Relaxed structures: Fm-3m Co2MnSi(110) on P63/mmc PtSn(10-10)

1 cell of Co2MnSi(110) on 1 of PtSn(10-10), with [1-10] along [1-210]; the film is strained by +4.8% and −1.9% in the plane and −1.6% along its normal. The learned potential PET-MAD placed the film on the substrate, for up to three pairs of terminations. DFT then relaxed up to 6 Å on each side of the interface, with the rest of the substrate held and the rest of the film rigid, and the same atoms of each slab alone.

The interface (12 Co, 6 Mn, 8 Pt, 6 Si and 8 Sn atoms), relaxed in r2SCAN+rVV10:
40
Lattice="4.1281 0 0 0 5.4663 0 0 0 38.4" pbc="T T F"
Sn 4.127 1.37 7.084
Pt 2.061 2.757 8.14
Pt 2.06 5.452 8.144
Sn 4.127 4.101 9.277
Sn 2.066 1.369 10.476
Pt 4.127 2.734 11.657
Pt 4.126 5.465 11.655
Sn 2.064 4.1 12.831
Sn 0 1.367 14.022
Pt 2.063 2.715 15.149
Pt 2.062 0.009 15.247
Sn 4.126 4.077 16.292
Sn 2.049 1.292 17.672
Pt 4.112 2.844 18.579
Sn 2.045 4.112 19.515
Pt 4.105 0.344 19.576
Co 2.021 2.516 21.59
Mn 4.092 3.961 21.553
Co 2.023 5.427 21.657
Si 4.085 1.244 21.776
Mn 2.021 1.26 23.641
Co 4.086 2.639 23.605
Si 2.022 3.987 23.586
Co 4.087 5.334 23.614
Si 4.08 1.253 25.584
Co 2.017 2.639 25.588
Mn 4.08 3.985 25.594
Co 2.016 5.339 25.586
Mn 2.018 1.256 27.555
Co 4.082 2.622 27.555
Si 2.018 3.989 27.555
Co 4.082 5.355 27.555
Si 4.082 1.256 29.495
Co 2.018 2.622 29.495
Mn 4.082 3.989 29.495
Co 2.018 5.355 29.495
Mn 2.018 1.256 31.434
Co 4.082 2.622 31.434
Si 2.018 3.989 31.434
Co 4.082 5.355 31.434

The strained slab of Fm-3m Co2MnSi(110) alone (12 Co, 6 Mn and 6 Si atoms), relaxed in r2SCAN+rVV10:
24
Lattice="4.1281 0 0 0 5.4663 0 0 0 23.04" pbc="T T F"
Mn 0.385 4.108 6.524
Co 2.449 0.063 6.6
Co 2.449 2.686 6.6
Si 0.385 1.375 6.666
Si 2.449 4.108 8.517
Co 0.385 0.003 8.564
Mn 2.449 1.375 8.568
Co 0.385 2.747 8.564
Si 0.385 1.375 10.517
Co 2.449 2.757 10.523
Mn 0.385 4.108 10.526
Co 2.449 5.458 10.523
Co 0.385 0.008 12.49
Mn 2.449 1.375 12.49
Co 0.385 2.741 12.49
Si 2.449 4.108 12.49
Co 2.449 0.008 14.429
Si 0.385 1.375 14.429
Co 2.449 2.741 14.429
Mn 0.385 4.108 14.429
Co 0.385 0.008 16.369
Mn 2.449 1.375 16.369
Co 0.385 2.741 16.369
Si 2.449 4.108 16.369
